Relaxed structures from a DFT study of the reaction H* + H* → H2(g) (recombinative desorption; both atoms leave one Si atom) with both atoms from the first of two neighbouring top atoms that aren't dimerised (SiH-H and SiH-H) on H-covered Ge(001)-2×1, with its top layer of Si

They can include metastable forms and reference structures, such as a clean host or a free molecule. Learned potentials proposed many of the starting structures, and made any amorphous part.

A slab (Ge96H50Si16), relaxed in r2SCAN+rVV10 with the first 64 atoms held:
162
Lattice="16.001 0 0 0 16.001 0 0 0 25" pbc="T T F"
H 2 0.829 6
H 6 0.829 6
H 10.001 0.829 6
H 14.001 0.829 6
H 2 3.171 6
H 6 3.171 6
H 10.001 3.171 6
H 14.001 3.171 6
H 2 4.829 6
H 6 4.829 6
H 10.001 4.829 6
H 14.001 4.829 6
H 2 7.171 6
H 6 7.171 6
H 10.001 7.171 6
H 14.001 7.171 6
H 2 8.83 6
H 6 8.83 6
H 10.001 8.83 6
H 14.001 8.83 6
H 2 11.172 6
H 6 11.172 6
H 10.001 11.172 6
H 14.001 11.172 6
H 2 12.83 6
H 6 12.83 6
H 10.001 12.83 6
H 14.001 12.83 6
H 2 15.172 6
H 6 15.172 6
H 10.001 15.172 6
H 14.001 15.172 6
Ge 2 2 7
Ge 6 2 7
Ge 10.001 2 7
Ge 14.001 2 7
Ge 2 6 7
Ge 6 6 7
Ge 10.001 6 7
Ge 14.001 6 7
Ge 2 10.001 7
Ge 6 10.001 7
Ge 10.001 10.001 7
Ge 14.001 10.001 7
Ge 2 14.001 7
Ge 6 14.001 7
Ge 10.001 14.001 7
Ge 14.001 14.001 7
Ge 0 2 8.414
Ge 4 2 8.414
Ge 8.001 2 8.414
Ge 12.001 2 8.414
Ge 0 6 8.414
Ge 4 6 8.414
Ge 8.001 6 8.414
Ge 12.001 6 8.414
Ge 0 10.001 8.414
Ge 4 10.001 8.414
Ge 8.001 10.001 8.414
Ge 12.001 10.001 8.414
Ge 0 14.001 8.414
Ge 4 14.001 8.414
Ge 8.001 14.001 8.414
Ge 12.001 14.001 8.414
Ge 4.038 0 9.823
Ge 7.962 0 9.822
Ge 12.039 0 9.822
Ge 15.963 0 9.823
Ge 4.03 3.996 9.813
Ge 7.977 4.005 9.832
Ge 12.023 4.005 9.832
Ge 15.97 3.996 9.813
Ge 4.035 8 9.82
Ge 7.958 8.001 9.823
Ge 12.042 8 9.823
Ge 15.965 8.001 9.82
Ge 4.031 12.005 9.813
Ge 7.978 11.996 9.832
Ge 12.023 11.996 9.832
Ge 15.97 12.005 9.813
Ge 2 0 11.135
Ge 10 0 11.134
Ge 2 3.998 11.133
Ge 2 8 11.134
Ge 10 8 11.133
Ge 2 12.003 11.133
Ge 10 4.04 11.19
Ge 10.001 11.961 11.19
Ge 6.001 0 11.334
Ge 14 0 11.334
Ge 5.991 3.984 11.307
Ge 14.01 3.984 11.307
Ge 5.994 8.001 11.331
Ge 14.007 8 11.331
Ge 5.991 12.017 11.307
Ge 14.01 12.017 11.307
Ge 2 2 12.493
Ge 10 2.002 12.498
Ge 1.999 5.998 12.49
Ge 2 10.003 12.489
Ge 2 14.001 12.493
Ge 10 13.999 12.497
Ge 10 6.066 12.569
Ge 10 9.935 12.569
Ge 6 2.001 12.796
Ge 14.001 2.001 12.796
Ge 5.983 5.97 12.761
Ge 14.017 5.969 12.761
Ge 5.983 10.032 12.761
Ge 14.017 10.031 12.761
Ge 6 14 12.796
Ge 14.001 14 12.796
Ge 0.135 2 14.076
Ge 3.865 2 14.076
Ge 8.136 2 14.081
Ge 11.865 1.999 14.08
Ge 0.132 5.996 14.067
Ge 3.867 5.996 14.066
Ge 8.077 5.991 14.084
Ge 11.924 5.991 14.084
Ge 0.132 10.004 14.066
Ge 3.867 10.005 14.067
Ge 8.076 10.01 14.084
Ge 11.924 10.009 14.085
Ge 0.135 14 14.076
Ge 3.865 14 14.077
Ge 8.136 14.002 14.08
Ge 11.865 14.002 14.08
Si 0.795 0 15.27
Si 3.204 0 15.27
Si 8.795 0 15.277
Si 11.205 0 15.278
Si 0.795 4.002 15.268
Si 3.204 4.002 15.268
Si 8.792 4.002 15.276
Si 11.209 4.002 15.275
Si 0.794 8 15.254
Si 3.206 8 15.254
Si 0.795 11.999 15.268
Si 3.204 11.999 15.268
Si 8.791 11.999 15.275
Si 11.208 11.999 15.276
Si 7.896 8 15.4
Si 12.106 8 15.4
H 6.517 8 15.974
H 13.485 8 15.972
H 8.847 8 16.544
H 11.156 8 16.545
H 0.296 -0.001 16.678
H 3.703 0.001 16.678
H 8.296 0 16.685
H 11.704 0.001 16.685
H 0.294 4.004 16.675
H 3.704 4.005 16.675
H 8.305 3.995 16.688
H 11.696 3.996 16.687
H 0.302 8 16.664
H 3.697 8.001 16.664
H 0.294 11.995 16.675
H 3.704 11.996 16.676
H 8.304 12.006 16.687
H 11.695 12.006 16.688
